Relaxed crystal structures

ScGa(PO4)2 (I-4m2), relaxed in r2SCAN:
{"group": "I-4m2", "cell": {"a": 6.449, "c": 5.764}, "sites": [["Sc", "2a", 0, 0, 0], ["Ga", "2d", 0, 0.5, 0.75], ["P", "2b", 0, 0, 0.5], ["P", "2c", 0, 0.5, 0.25], ["O", "8i", 0.319, 0, 0.9229], ["O", "8i", 0.1851, 0, 0.33]]}

LuSc(PO4)2 (I-4m2), relaxed in r2SCAN:
{"group": "I-4m2", "cell": {"a": 6.705, "c": 5.869}, "sites": [["Sc", "2a", 0, 0, 0], ["Lu", "2d", 0, 0.5, 0.75], ["P", "2b", 0, 0, 0.5], ["P", "2c", 0, 0.5, 0.25], ["O", "8i", 0.3194, 0, 0.9127], ["O", "8i", 0.1758, 0, 0.3322]]}
